Relaxed structures: amorphous SiO2/HfO2 with an oxide layer of 75% Ho and 25% Dy

Each slab has the added oxide between SiO2 below and HfO2 above. Learned potentials melted, quenched and relaxed it. DFT then relaxed only its middle, for up to 12 steps.

A slab (Dy2Hf24Ho6O108Si24), relaxed in r2SCAN:
164
Lattice="10.5 0 0 0 10.5 0 0 0 29" pbc="T T F"
O 4.816 9.271 5.144
O 5.303 1.534 5.271
O 2.946 6.941 5.368
O 7.318 10.379 5.356
O 1.127 8.597 5.458
O 5.71 4.229 5.572
Si 5.718 0.02 5.718
O 1.994 0.681 5.788
O 0.053 6.23 5.935
O 5.503 6.865 5.852
Si 4.252 7.87 5.86
O 3.381 3.003 6.119
O 7.854 5.862 6.07
Si 1.434 7.113 6.053
O 9.991 10.393 6.062
O 0.699 2.908 6.228
Si 5.011 2.874 6.153
O 8.59 2.023 6.345
Si 1.025 9.971 6.287
Si 8.499 0.38 6.368
Si 6.28 5.552 6.359
Si 2.096 2.129 6.544
Si 9.253 5.872 6.903
Si 9.8 2.844 7.075
O 5.594 0.103 7.341
O 3.852 8.416 7.327
O 9.397 4.352 7.441
O 5.571 2.79 7.697
O 1.685 7.072 7.673
O 1.512 9.627 7.817
O 8.112 10.235 7.811
O 6.005 5.307 7.96
O 2.183 1.842 8.148
O 9.069 6.907 8.166
Si 2.499 8.381 8.209
O 10.091 1.973 8.412
Si 6.66 10.375 8.523
Si 5.738 3.947 8.836
O 6.132 8.931 9.096
Si 1.003 2.118 9.214
O 6.826 0.851 9.806
O 1.101 3.592 9.807
O 6.997 3.8 9.818
Si 9.032 6.616 9.797
O 2.803 8.299 9.762
O 4.539 3.872 9.934
O 9.164 5.068 10.156
O 1.125 0.964 10.304
O 7.512 7.011 10.297
O 2.433 5.667 10.376
Si 6.221 7.986 10.363
O 10.235 7.344 10.643
Si 3.145 7.048 10.729
O 4.817 7.051 10.701
O 8.882 2.483 10.778
O 9.146 10.476 10.809
Si 8.216 3.97 10.876
Si 7.998 1.126 10.957
Si 1.61 4.397 11.118
Si 0.14 0.287 11.36
Si 4.373 3.579 11.564
O 0.808 9.395 11.748
O 2.788 3.55 11.829
O 6.347 8.745 11.763
Si 0.646 7.808 11.923
O 4.898 2.146 12.125
O 2.312 7.443 12.096
O 0.487 4.651 12.204
O 7.297 1.133 12.385
O 7.907 4.224 12.44
O 5.106 4.695 12.532
Ho 5.416 0.062 12.637
O 0.142 1.242 12.691
Ho 5.745 6.835 12.98
O 0.173 7.462 13.399
O 4.496 8.453 13.693
Ho 9.884 3.517 13.787
Ho 6.204 3.008 13.865
Si 0.363 0.508 14.179
O 1.795 10.306 14.279
O 9.559 10.035 14.365
O 7.057 7.352 14.484
O 6.076 0.423 14.592
Ho 2.329 8.334 14.588
Dy 9.198 7.979 14.902
O 8.007 3.003 15.009
O 10.494 1.746 15.14
O 4.694 3.375 15.436
O 0.322 4.442 15.46
Ho 5.776 8.997 15.493
Dy 8.378 0.988 15.814
O 0.6 8.282 16.093
O 3.769 8.476 16.27
O 7.843 9.147 16.255
Hf 3.981 3.562 17.183
Hf 0.564 3.759 17.199
O 6.725 1.716 17.341
O 2.21 2.499 17.32
O 9.399 2.452 17.509
O 2.475 5.027 17.488
O 5.851 4.535 17.749
O 9.227 4.955 17.665
O 2.315 10.362 17.728
O 9.436 10.426 17.74
Hf 7.664 3.478 17.925
Hf 0.634 9.176 17.858
O 5.799 9.654 17.88
Hf 3.811 8.964 18.184
Hf 7.855 8.98 18.207
O 9.652 7.953 18.605
O 4.316 2.179 18.741
O 7.282 7.151 18.727
O 1.998 7.929 18.702
O 4.38 7.188 18.898
Hf 5.953 0.975 19.1
Hf 2.382 1.322 19.122
Hf 2.496 6.062 19.207
Hf 9.234 6.12 19.238
Hf 9.553 1.292 19.304
Hf 5.809 5.856 19.276
O 0.688 2.433 19.385
O 7.662 2.294 19.549
O 0.612 5.323 19.611
O 7.635 4.865 19.744
O 7.643 10.24 19.746
O 4.09 10.34 19.734
O 0.619 10.353 19.725
O 4.061 4.846 19.788
O 5.872 0.947 21.376
O 9.376 0.946 21.381
O 2.376 0.951 21.375
O 2.378 6.201 21.383
O 5.874 6.197 21.385
O 9.373 6.197 21.385
O 2.371 3.674 21.577
O 5.872 3.673 21.577
O 9.377 3.67 21.576
O 2.372 8.925 21.58
O 5.874 8.92 21.575
O 9.373 8.921 21.572
Hf 0.623 4.785 21.87
Hf 4.122 4.787 21.87
Hf 7.625 4.787 21.867
Hf 0.622 10.037 21.862
Hf 4.125 10.035 21.863
Hf 7.623 10.036 21.862
Hf 2.373 2.198 22.962
Hf 5.871 2.2 22.96
Hf 9.374 2.2 22.963
Hf 5.874 7.449 22.967
Hf 2.373 7.451 22.967
Hf 9.374 7.453 22.964
O 0.631 0.905 23.335
O 4.125 0.905 23.334
O 7.616 0.908 23.332
O 0.63 6.157 23.339
O 4.124 6.154 23.345
O 7.625 6.157 23.34
O 0.621 3.345 23.395
O 4.119 3.345 23.391
O 7.625 3.347 23.387
O 0.619 8.598 23.389
O 4.125 8.595 23.388
O 7.624 8.598 23.388

A slab (Dy2Hf24Ho6O108Si24), relaxed in r2SCAN:
164
Lattice="10.5 0 0 0 10.5 0 0 0 29" pbc="T T F"
O 3.835 1.949 5.125
O 5.42 7.312 5.124
O 4.566 9.791 5.208
O 7.179 9.641 5.286
O 4.214 4.76 5.372
O 2.009 0.063 5.559
O 0.617 8.298 5.616
O 9.753 10.49 5.617
O 2.869 7.014 5.663
Si 5.799 8.831 5.69
Si 3.579 0.453 5.769
O 0.619 5.64 5.752
Si 4.319 6.324 5.868
O 7.817 1.751 5.975
Si 3.627 3.347 5.971
Si 8.202 0.136 6.098
O 2.006 3.444 6.149
Si 0.658 9.84 6.114
Si 1.352 7.005 6.212
O 9.778 3.491 6.259
Si 0.667 4.243 6.582
Si 8.435 2.931 6.959
O 3.978 0.544 7.346
O 5.976 8.555 7.283
O 4.425 3.103 7.367
O 7.401 4.099 7.482
O 4.625 6.351 7.47
O 0.725 9.852 7.722
O 8.092 10.269 7.692
O 1.272 7.04 7.845
Si 4.677 1.736 8.205
O 0.771 4.534 8.18
O 8.822 2.155 8.326
Si 5.634 7.336 8.296
O 6.238 1.427 8.529
Si 7.788 0.97 8.741
O 6.863 6.361 8.746
Si 6.685 4.736 8.878
Si 1.348 5.861 8.938
Si 1.19 10.283 9.246
O 5.138 4.466 9.391
O 1.486 1.429 9.46
O 2.851 5.796 9.488
O 5.101 8.002 9.634
O 4.117 1.496 9.699
O 2.509 9.53 9.68
O 7.894 0.276 10.148
O 7.416 4.005 10.151
O 0.37 6.155 10.209
O 10.492 9.952 10.346
Si 2.715 1.961 10.405
Si 3.866 4.875 10.358
O 2.874 3.554 10.59
Ho 4.326 9.579 10.676
Si 0.568 6.872 11.627
Si 7.601 0.541 11.69
Si 7.571 3.608 11.697
O 4.318 5.544 11.73
O 2.799 1.206 11.818
O 1.885 7.697 11.913
O 9.852 7.907 11.945
Si 10.102 9.53 11.854
O 6.089 0.147 12.032
O 8.035 2.079 11.96
O 8.828 4.575 12.105
O 8.706 10.135 12.465
O 4.21 8.72 12.7
O 6.413 3.856 12.8
O 0.591 5.654 12.812
O 0.711 10.067 12.956
Si 10.034 4.448 13.127
O 0.135 3.031 13.53
Ho 1.723 1.401 13.619
Ho 4.843 6.439 13.61
Hf 2.378 8.678 13.604
Ho 5.171 10.312 13.999
Si 5.894 3.453 14.345
O 3.078 10.446 14.411
O 2.908 6.976 14.525
O 5.724 1.885 14.65
O 9.484 5.031 14.626
O 4.76 4.512 14.652
O 7.107 6.525 14.668
O 0.685 8.364 14.963
O 5.563 8.508 15.04
Dy 1.032 6.21 15.178
O 7.234 3.932 15.321
Si 7.998 5.386 15.295
O 8.724 0.924 15.614
O 0.847 1.012 15.677
Hf 10.039 9.831 15.72
Ho 9.932 2.716 15.797
O 1.314 4.214 15.924
O 8.417 8.836 16.278
Hf 6.686 7.929 16.47
O 8.351 5.692 16.85
Dy 7.149 1.002 17.153
O 8.425 2.901 17.507
O 5.926 6.219 17.546
O 0.55 6.377 17.493
O 5.959 9.593 17.502
O 5.846 2.743 17.62
O 3.052 9.454 17.567
O 0.346 9.575 17.588
Ho 1.861 0.901 17.831
O 0.436 2.673 17.757
Hf 1.729 4.41 17.826
Hf 7.01 4.392 17.903
O 3.049 6.021 18.019
O 3.068 3.022 18.111
Hf 2 7.876 18.163
O 8.588 0.727 18.854
O 8.634 7.881 19.019
Hf 9.685 6.218 19.107
Hf 4.625 9.654 19.077
Hf 4.652 2.447 19.204
Hf 9.594 2.561 19.182
Hf 4.724 6.387 19.193
Hf 9.641 9.583 19.242
O 3.457 0.819 19.284
O 8.448 4.586 19.34
O 5.919 0.881 19.626
O 0.599 4.519 19.585
O 5.618 4.464 19.569
O 3.388 7.966 19.564
O 0.516 0.901 19.654
O 0.633 7.923 19.664
O 5.862 7.952 19.679
O 4.67 2.691 21.29
O 9.925 2.675 21.291
O 4.673 6.181 21.29
O 9.928 6.178 21.293
O 4.672 9.678 21.283
O 9.922 9.684 21.286
O 1.949 2.685 21.489
O 7.198 2.684 21.485
O 1.952 6.182 21.486
O 7.204 6.179 21.479
O 1.949 9.683 21.478
O 7.196 9.68 21.489
Hf 0.834 0.932 21.772
Hf 6.086 0.933 21.771
Hf 0.836 4.433 21.777
Hf 6.083 4.433 21.775
Hf 0.836 7.933 21.77
Hf 6.085 7.928 21.771
Hf 3.42 2.684 22.876
Hf 8.67 2.68 22.873
Hf 3.421 6.183 22.875
Hf 8.669 6.179 22.873
Hf 3.42 9.682 22.866
Hf 8.672 9.68 22.871
O 4.712 0.934 23.238
O 9.963 0.928 23.245
O 4.714 4.436 23.25
O 9.963 4.428 23.247
O 4.713 7.933 23.242
O 9.963 7.935 23.239
O 2.273 0.931 23.297
O 7.523 0.933 23.299
O 2.272 4.436 23.307
O 7.522 4.433 23.301
O 2.273 7.936 23.297
O 7.523 7.926 23.299

A slab (Dy2Hf24Ho6O108Si24), relaxed in r2SCAN:
164
Lattice="10.5 0 0 0 10.5 0 0 0 29" pbc="T T F"
O 3.696 0.195 5.105
O 1.957 2.213 5.143
O 0.95 10.071 5.192
O 6.264 9.827 5.306
O 7.103 7.134 5.479
O 8.821 9.131 5.488
Si 2.177 0.62 5.566
O 6.562 4.452 5.573
O 9.173 5.46 5.569
O 1.336 4.87 5.659
O 0.394 7.495 5.82
O 3.919 3.954 5.918
Si 7.304 8.705 5.934
Si 5.102 0.3 5.962
Si 2.313 3.588 6.009
Si 7.601 5.665 6.016
Si 10.387 9.056 5.976
O 5.554 1.892 6.082
Si 0.138 5.901 6.17
Si 5.445 3.518 6.376
O 2.238 0.575 7.174
O 4.855 10.169 7.446
O 6.982 8.707 7.547
O 10.259 9.547 7.519
O 2.057 3.175 7.557
O 7.612 5.646 7.638
O 0.058 5.784 7.784
O 5.776 3.847 7.966
Si 1.889 1.726 8.241
Si 5.565 8.991 8.312
O 4.657 7.613 8.351
O 0.335 1.472 8.638
O 2.903 5.67 8.614
Si 6.919 4.729 8.77
Si 10.296 10.442 8.848
Si 1.28 5.949 8.937
Si 4.22 6.378 9.337
O 1.35 7.48 9.398
O 2.797 1.65 9.559
O 5.731 5.579 9.608
O 8.867 10.296 9.604
O 7.994 4.168 9.825
O 5.593 9.542 9.807
O 0.942 9.916 9.873
O 0.759 5.085 10.195
Si 0.944 8.477 10.609
O 3.91 6.484 10.928
Si 2.817 2.336 11.028
O 3.874 3.527 11.04
O 9.864 8.205 10.976
Si 8.957 9.556 11.075
O 7.49 8.892 11.434
Si 5.976 9.562 11.353
O 1.355 2.914 11.463
Si 8.167 4.299 11.455
Si 0.789 4.417 11.661
O 6.211 0.618 11.751
Ho 5.235 4.853 11.807
O 1.863 8.421 11.891
O 7.054 3.163 11.963
O 7.44 5.639 11.959
O 3.251 1.242 12.139
O 9.657 4.149 12.066
O 9.418 0.087 12.168
O 5.203 8.588 12.364
Si 6.606 1.795 12.76
O 1.435 5.256 12.886
Ho 3.113 7.153 12.943
Ho 6.929 7.406 13.127
O 5.275 2.191 13.628
O 4.975 5.991 13.604
Si 3.757 1.421 13.664
O 7.698 1.523 13.89
O 3.911 10.36 14.105
O 8.593 8.504 14.243
Dy 9.428 0.25 14.267
O 2.934 2.295 14.678
Ho 0.077 4.349 14.799
O 0.12 1.983 14.859
O 3.594 7.906 15.087
O 9.755 6.258 15.166
O 7.104 6.684 15.181
Si 8.612 7.345 15.434
Si 3.792 9.485 15.464
Dy 7.148 2.375 15.918
Ho 5.147 6.17 15.88
O 8.816 3.67 16.221
Ho 1.604 1.832 16.292
O 1.528 4.246 16.349
O 5.199 9.709 16.257
O 8.484 0.454 16.357
O 2.582 10.134 16.407
O 5.809 4.158 16.477
O 8.605 8.059 16.872
O 0.428 0.319 17.778
O 6.073 7.251 17.819
Hf 9.099 9.743 17.77
O 3.458 2.784 18.028
O 3.843 5.404 17.956
O 7.141 2.452 18.134
O 0.371 2.811 18.098
O 0.322 8.266 18.101
O 3.588 8.283 18.15
Hf 5.468 9.166 18.138
Hf 9.027 3.884 18.19
Hf 1.965 4.298 18.283
Hf 1.902 9.406 18.288
Hf 5.531 4.159 18.463
O 10.344 5.329 18.543
O 7.263 9.877 18.63
O 7.465 5.058 18.73
O 5.124 0.394 19.265
O 2.111 0.403 19.638
Hf 0.274 1.515 19.624
Hf 3.749 6.791 19.586
Hf 7.019 6.823 19.591
Hf 0.261 6.957 19.621
O 9.118 0.362 19.663
Hf 7.187 1.193 19.667
Hf 3.672 1.704 19.687
O 2.012 5.762 19.704
O 8.99 2.859 20.039
O 5.37 5.586 19.978
O 8.868 7.71 20.018
O 5.427 2.83 20.093
O 1.921 2.968 20.129
O 1.923 8.225 20.112
O 5.439 8.177 20.12
O 7.182 6.954 21.748
O 0.176 1.704 21.753
O 3.673 1.704 21.751
O 7.177 1.704 21.752
O 0.178 6.953 21.75
O 3.68 6.955 21.752
O 0.18 4.232 21.95
O 7.183 4.233 21.949
O 0.18 9.482 21.946
O 3.68 9.483 21.946
O 7.179 9.482 21.943
O 3.681 4.232 21.952
Hf 1.929 3.12 22.237
Hf 5.433 3.122 22.236
Hf 8.93 3.119 22.238
Hf 1.93 8.371 22.233
Hf 5.429 8.37 22.231
Hf 8.93 8.37 22.231
Hf 0.178 0.456 23.336
Hf 3.679 0.457 23.336
Hf 7.178 0.455 23.335
Hf 0.18 5.706 23.338
Hf 3.681 5.706 23.338
Hf 7.183 5.709 23.336
O 1.927 1.752 23.71
O 5.427 1.753 23.708
O 8.928 1.753 23.712
O 1.931 7.001 23.706
O 5.433 7.002 23.705
O 8.93 7.005 23.709
O 1.93 4.56 23.765
O 5.434 4.562 23.762
O 8.931 4.563 23.762
O 1.929 9.811 23.758
O 5.43 9.81 23.759
O 8.927 9.812 23.755

A slab (Dy2Hf24Ho6O108Si24), relaxed in r2SCAN:
164
Lattice="10.5 0 0 0 10.5 0 0 0 29" pbc="T T F"
O 8.274 3.358 5.076
O 6.327 1.685 5.157
O 5.627 4.313 5.391
O 10.084 5.055 5.485
O 4.597 10.316 5.517
O 1.891 0.118 5.616
Si 6.782 3.162 5.647
O 0.167 2.249 5.79
Si 9.652 3.538 5.931
O 1.067 7.062 5.938
O 9.786 10.264 5.917
O 9.02 7.674 5.957
O 7.184 9.766 6.019
Si 5.993 0.391 6.085
O 3.303 5.57 6.232
O 3.271 8.268 6.157
Si 3.222 9.884 6.237
Si 0.534 0.724 6.319
Si 10.114 6.482 6.295
Si 8.67 9.215 6.447
Si 2.508 6.942 6.649
Si 4.653 4.762 6.657
O 6.888 3.154 7.276
O 4.352 3.371 7.493
O 9.363 3.619 7.515
O 5.704 0.952 7.609
O 5.41 5.811 7.622
O 3.261 10.345 7.789
O 0.81 0.624 7.949
O 9.987 6.098 7.887
Si 5.638 2.513 8.082
O 8.748 9.251 8.069
O 2.224 7.022 8.242
Si 9.175 4.836 8.553
O 6.569 7.898 8.567
Si 2.168 0.381 8.839
O 7.698 5.417 8.818
Si 6.348 6.304 8.822
Si 7.723 8.87 9.246
O 2.565 1.901 9.406
Si 3.202 6.362 9.546
O 2.661 4.791 9.618
O 5.835 2.788 9.655
O 6.888 10.2 9.667
O 4.876 6.326 9.815
O 9.669 4.174 9.944
O 1.847 9.846 10.018
Si 2.556 3.292 10.298
O 8.545 8.432 10.544
O 2.63 7.349 10.729
O 5 0.804 11.062
Si 5.23 2.414 11.126
Si 10.094 3.125 11.119
Si 6.214 10.235 11.127
O 9.583 1.59 11.209
O 1.215 3.263 11.215
Si 2.111 8.796 11.221
O 3.825 3.199 11.307
O 5.63 8.766 11.526
Ho 9.408 9.91 11.846
O 0.781 8.73 12.142
O 7.32 0.209 12.204
O 3.149 9.479 12.262
O 6.171 2.833 12.376
O 9.459 3.738 12.505
Si 5.524 8.197 13.041
Ho 8.132 2.018 13.197
O 4.51 6.94 13.194
O 3.912 1.361 13.489
O 7.042 7.848 13.46
Si 3.703 10.31 13.528
Dy 10.312 5.225 13.806
O 1.906 6.154 13.752
O 9.303 0.249 13.982
O 9.679 7.546 13.999
O 5.011 9.447 13.989
Si 3.487 6.237 14.292
Ho 1.283 8.218 14.304
Dy 5.002 2.956 14.357
Si 8.141 7.358 14.526
O 8.089 5.743 14.588
O 4.078 4.829 14.738
O 2.5 10.072 14.665
O 7.115 2.741 15.081
O 10.09 4.022 15.477
O 3.283 7.375 15.454
O 7.869 8.164 15.926
Ho 9.261 10.162 16.014
Ho 8.168 4.328 16.119
O 3.717 2.015 16.188
O 0.401 8.69 16.256
Hf 2.359 0.557 16.384
O 0.536 1.227 16.579
Ho 3.91 7.626 17.509
O 5.834 6.396 17.602
O 8.399 0.948 17.698
O 9.094 6.302 17.683
O 2.578 9.543 17.678
O 5.777 3.786 17.834
O 2.053 3.933 17.894
O 1.924 6.718 17.902
O 5.727 9.014 17.867
Hf 3.904 2.857 18.023
Hf 0.163 7.637 18.029
Hf 7.321 7.703 17.988
Hf 0.442 2.619 18.143
O 9.007 3.513 18.097
O 9.041 8.971 18.065
O 2.44 1.489 18.489
Hf 7.157 2.318 18.547
O 5.258 1.371 18.55
O 0.174 1.036 19.413
Hf 2.082 5.324 19.423
Hf 5.639 5.255 19.373
O 3.917 6.307 19.425
Hf 9.092 5.122 19.48
Hf 5.661 10.151 19.496
Hf 2.004 10.28 19.495
Hf 8.99 10.39 19.466
O 7.398 6.316 19.611
O 0.235 6.29 19.703
O 0.456 8.985 19.767
O 0.377 3.771 19.905
O 3.901 3.793 19.877
O 7.33 8.96 19.905
O 7.338 1.008 20.003
O 7.31 3.78 19.973
O 3.828 9.363 19.963
O 2.103 4.958 21.591
O 5.604 4.962 21.593
O 9.095 4.962 21.593
O 2.103 10.207 21.587
O 5.604 10.21 21.588
O 9.094 10.211 21.588
O 2.106 2.431 21.782
O 5.608 2.434 21.788
O 9.105 2.435 21.786
O 2.105 7.681 21.784
O 5.605 7.683 21.788
O 9.104 7.684 21.786
Hf 0.356 3.547 22.074
Hf 3.856 3.547 22.073
Hf 7.355 3.552 22.077
Hf 0.356 8.795 22.07
Hf 3.857 8.796 22.071
Hf 7.355 8.801 22.074
Hf 2.106 0.959 23.169
Hf 5.606 0.961 23.173
Hf 9.104 0.962 23.172
Hf 2.106 6.21 23.174
Hf 5.606 6.211 23.178
Hf 9.104 6.212 23.177
O 0.354 4.916 23.545
O 3.855 4.916 23.547
O 0.353 10.166 23.539
O 3.855 10.165 23.542
O 7.354 10.167 23.549
O 0.357 2.107 23.599
O 3.855 2.106 23.599
O 7.357 2.108 23.6
O 7.353 4.918 23.555
O 0.356 7.358 23.599
O 3.855 7.358 23.601
O 7.357 7.36 23.602

A slab (Dy2Hf24Ho6O108Si24), relaxed in r2SCAN:
164
Lattice="10.5 0 0 0 10.5 0 0 0 30" pbc="T T F"
O 10.432 10.447 5.4
O 2.629 0.649 5.501
O 0.204 5.222 5.498
O 7.85 9.579 5.524
O 2.8 4.302 5.618
O 0.784 2.546 5.679
O 5.471 4.987 5.73
O 8.093 5.905 5.689
O 6.049 7.687 5.883
O 9.876 7.841 5.852
O 5.212 10.276 5.897
Si 1.084 0.961 5.982
Si 1.238 4.073 6.079
Si 9.383 9.387 6.093
O 4.524 2.376 6.213
Si 6.55 6.152 6.196
Si 9.622 6.257 6.199
Si 4.257 4.004 6.313
Si 6.425 9.243 6.281
Si 4.026 0.804 6.37
O 1.032 0.646 7.569
O 1.184 4.244 7.691
O 9.28 9.691 7.699
O 6.723 6.075 7.791
O 9.85 6.064 7.817
O 3.598 0.367 7.903
O 4.113 4.438 7.87
O 6.734 9.429 7.883
O 7.875 3.863 8.549
Si 8.024 10.09 8.647
Si 2.177 0.593 8.692
O 7.815 1.216 8.737
Si 0.467 5.274 8.711
O 5.628 2.714 9.017
Si 7.317 5.326 9.126
Si 7.228 2.593 9.295
Si 4.733 4.08 9.31
O 1.397 6.424 9.297
O 2.113 2.027 9.453
O 5.878 5.058 9.899
O 0.464 4.141 9.957
O 1.901 10.078 9.98
O 7.926 9.361 10.06
O 3.385 4.1 10.24
O 8.451 5.74 10.196
Si 1.935 3.33 10.38
O 7.664 2.752 10.886
Ho 2.356 7.087 11.02
O 9.983 10.416 11.067
Si 1.018 10.054 11.396
Si 8.554 9.757 11.473
Ho 9.676 4.786 11.726
O 4.296 6.525 11.689
O 1.655 3.166 11.925
O 1.191 8.612 12.041
O 7.684 0.423 12.182
Si 7.936 2.002 12.303
O 1.089 5.87 12.316
O 8.621 8.468 12.384
O 1.371 0.652 12.618
O 9.521 2.41 12.604
O 4.216 8.901 12.707
Si 4.81 7.407 12.907
O 8.823 6.084 13.231
O 6.994 2.608 13.435
O 4.627 3.926 13.373
O 6.398 7.364 13.392
Si 0.192 1.562 13.526
Si 8.011 7.463 13.535
Ho 2.478 4.303 13.613
Dy 0.339 7.104 14.023
Ho 3.223 10.355 13.972
Si 5.543 2.885 14.126
O 4.01 6.651 14.245
O 9.898 0.474 14.37
O 0.994 2.633 14.406
O 4.716 1.493 14.471
O 2.018 8.433 14.714
O 8.764 8.03 14.881
O 0.996 5.33 14.977
Si 3.286 7.691 15.344
O 4.431 8.93 15.274
O 5.851 3.411 15.677
O 3.029 3.645 15.775
O 2.758 0.662 15.997
Ho 9.111 9.955 16.124
Hf 0.631 3.732 16.246
Ho 4.988 5.487 16.248
O 9.241 3.831 16.256
O 6.856 9.959 16.299
Si 5.58 8.981 16.434
Hf 4.093 2.159 16.492
O 6.155 7.468 16.584
O 3.301 6.872 16.685
O 0.513 9.33 17.137
Dy 7.526 3.245 17.425
O 8.469 1.156 17.645
O 0.521 1.851 17.644
O 4.711 9.632 17.638
Hf 1.845 0.343 17.763
O 5.765 1.714 17.788
O 1.076 4.91 17.844
O 6.741 5.342 17.776
O 4.273 4.452 17.963
O 8.7 9.046 18.228
Hf 7.55 7.237 18.265
O 3.243 1.71 18.359
Hf 6.881 0.011 18.486
O 9.511 6.737 18.578
O 2.408 9.178 18.914
Hf 0.238 8.508 18.957
O 6.361 8.607 19.03
Hf 2.676 5.147 19.136
O 9.061 3.463 19.19
Hf 9.609 1.505 19.348
Hf 10.196 5.05 19.445
O 4.109 6.676 19.393
Hf 4.295 8.691 19.457
Hf 5.607 5.099 19.619
O 0.49 0.002 19.725
Hf 4.765 2.147 19.67
O 6.398 3.306 19.663
O 1.262 6.788 19.799
O 5.302 0.155 20.009
O 1.243 3.81 19.988
O 7.937 0.605 20.106
O 7.055 6.51 20.078
O 3.826 3.838 20.245
O 5.049 8.628 21.418
O 10.317 5.38 21.502
O 10.337 1.765 21.56
O 5.15 5.508 21.599
O 10.374 8.656 21.558
O 5.191 1.841 21.715
O 2.456 5.345 21.717
O 2.379 8.807 21.658
O 2.396 1.689 21.803
Hf 1.556 3.552 21.945
Hf 1.268 0.003 22.028
Hf 6.383 0.002 21.951
O 7.651 5.045 22.007
Hf 1.349 7.007 21.963
Hf 6.592 6.872 22.134
O 7.627 8.897 22.178
O 7.702 1.413 22.603
Hf 6.503 3.35 23.093
Hf 3.866 8.78 23.072
Hf 9.23 5.231 23.191
Hf 3.986 5.481 23.226
Hf 9.288 8.572 23.229
Hf 3.918 1.593 23.325
Hf 9.463 1.893 23.324
O 3.142 3.557 23.395
O 0.227 3.556 23.471
O 0.036 6.983 23.533
O 5.215 7.309 23.508
O 5.161 10.316 23.521
O 2.723 7.098 23.562
O 2.611 10.44 23.634
O 8.096 6.923 23.652
O 10.134 10.468 23.677
O 8.313 3.503 24.033
O 5.674 4.836 24.012
O 5.444 2.284 24.333

A slab (Dy2Hf24Ho6O108Si24), relaxed in r2SCAN:
164
Lattice="10.5 0 0 0 10.5 0 0 0 29" pbc="T T F"
O 8.019 7.15 5.205
O 6.321 9.27 5.311
O 5.318 6.712 5.457
O 4.869 4.063 5.598
O 8.17 0.663 5.661
O 5.598 1.404 5.832
Si 6.573 7.713 5.783
O 0.346 6.641 5.853
O 3.066 2.214 6.011
Si 6.651 0.181 6.097
O 2.818 5.676 6.104
O 0.367 1.914 6.249
Si 4.449 5.534 6.198
Si 9.285 6.987 6.244
Si 4.62 2.615 6.33
O 8.524 3.012 6.43
Si 9.27 1.555 6.526
O 1.88 10.378 6.576
Si 1.857 1.486 6.808
Si 1.638 6.504 6.854
O 9.398 8.479 6.896
O 8.886 5.684 7.126
O 2.342 7.92 7.174
O 6.735 7.722 7.403
Si 8.494 4.187 7.542
O 6.513 10.289 7.696
O 9.37 0.597 7.849
O 4.791 5.529 7.793
Si 1.972 9.331 7.809
O 4.869 2.918 7.932
O 7.057 4.287 8.243
Si 9.541 9.507 8.152
O 1.124 5.967 8.321
O 2.27 1.735 8.396
Si 6.81 8.898 8.513
O 9.59 3.572 8.57
Si 5.484 4.293 8.587
O 0.569 9.319 8.645
O 3.149 9.835 8.801
O 8.32 9.049 9.156
Si 2.968 0.801 9.504
O 5.8 8.433 9.673
O 4.468 1.232 9.928
Si 0.983 6.109 9.922
Si 9.931 3.765 10.18
O 5.178 4.291 10.172
O 10.185 6.954 10.27
O 0.857 4.544 10.393
O 2.311 6.778 10.627
O 1.926 0.829 10.736
O 10.149 2.265 10.817
O 8.797 4.534 10.989
Si 5.714 8.644 11.284
Si 5.18 0.989 11.358
O 6.185 10.217 11.449
Ho 8.515 6.615 11.489
Si 0.696 1.347 11.605
O 6.203 2.288 11.704
Si 5.447 3.828 11.702
O 4.199 8.296 11.828
Si 2.721 7.559 11.973
O 6.679 7.723 12.129
O 10.31 0.091 12.166
O 6.54 4.931 12.238
O 1.699 8.777 12.331
O 4.044 0.739 12.398
O 4.268 3.637 12.742
O 9.676 8.034 12.786
Si 0.267 9.218 12.899
O 1.256 2.094 12.963
O 2.888 6.634 13.289
Dy 7.631 1.745 13.683
Si 7.006 5.215 13.764
O 8.221 6.254 13.835
Ho 3.715 1.906 14.044
Ho 4.671 7.655 14.334
O 7.599 3.846 14.408
Si 0.743 2.248 14.528
O 0.172 9.39 14.541
O 5.762 5.696 14.654
O 4.563 9.794 14.682
O 7.822 10.418 14.747
O 9.731 1.68 14.824
O 0.596 3.797 14.892
Hf 9.378 7.664 14.851
O 5.799 1.772 14.952
Ho 2.133 5.385 15.119
O 1.896 1.476 15.345
O 0.04 6.277 15.377
O 3.472 3.584 15.628
Hf 6.083 10.206 15.729
O 3.381 7.039 15.895
Ho 5.534 3.956 15.985
O 6.287 8.171 16.009
Dy 9.283 4.391 16.098
Hf 9.748 0.003 16.188
O 9.079 8.687 16.505
O 7.486 3.242 16.9
O 0.833 0.24 17.417
Ho 2.906 1.748 17.447
O 1.794 5.406 17.386
O 8.114 5.908 17.431
O 5.313 0.406 17.516
O 8.275 0.598 17.559
O 5.161 5.604 17.577
Hf 6.568 7.211 17.76
Hf 3.168 6.871 17.855
O 4.885 2.941 18.031
Hf 6.751 1.969 18.18
O 9.919 3.9 18.163
O 4.725 8.055 18.468
O 2.064 8.263 18.515
O 2.062 2.9 18.869
O 6.994 8.744 18.951
Hf 1.218 4.602 19.101
Hf 8.473 4.871 19.203
Hf 1.16 9.845 19.219
Hf 5.11 4.548 19.316
O 10.035 8.7 19.26
Hf 5.05 9.823 19.267
Hf 8.598 9.939 19.326
O 3.229 0.298 19.433
O 6.932 3.444 19.533
O 3.252 5.603 19.629
O 6.627 5.979 19.696
O 6.646 0.651 19.795
O 10.12 0.732 19.833
O 10.133 5.798 19.833
O 1.419 4.699 21.401
O 4.914 4.701 21.404
O 8.424 4.703 21.404
O 1.414 9.95 21.396
O 4.924 9.952 21.397
O 8.418 9.953 21.396
O 1.423 1.979 21.584
O 4.917 1.979 21.59
O 8.42 1.979 21.59
O 1.42 7.225 21.594
O 4.919 7.227 21.592
O 8.417 7.228 21.592
Hf 3.169 0.861 21.875
Hf 6.668 0.862 21.878
Hf 10.171 0.86 21.877
Hf 3.169 6.108 21.887
Hf 6.668 6.111 21.884
Hf 10.168 6.109 21.887
Hf 1.421 3.443 22.983
Hf 4.918 3.444 22.985
Hf 8.422 3.444 22.983
Hf 1.419 8.694 22.981
Hf 4.92 8.696 22.981
Hf 8.419 8.699 22.981
O 3.166 9.985 23.343
O 3.169 2.291 23.41
O 6.668 2.297 23.406
O 10.172 2.294 23.403
O 3.164 4.735 23.36
O 6.669 4.738 23.355
O 10.173 4.737 23.361
O 3.171 7.545 23.413
O 6.667 7.548 23.41
O 10.167 7.547 23.409
O 6.671 9.991 23.353
O 10.168 9.989 23.352
